Relaxed crystal structures

YSc3Cu2 (P4/mmm), relaxed in r2SCAN:
{"group": "P4/mmm", "cell": {"a": 3.278, "c": 11.673}, "sites": [["Y", "1a", 0, 0, 0], ["Sc", "2h", 0.5, 0.5, 0.2283], ["Sc", "1d", 0.5, 0.5, 0.5], ["Cu", "2g", 0, 0, 0.3623]]}
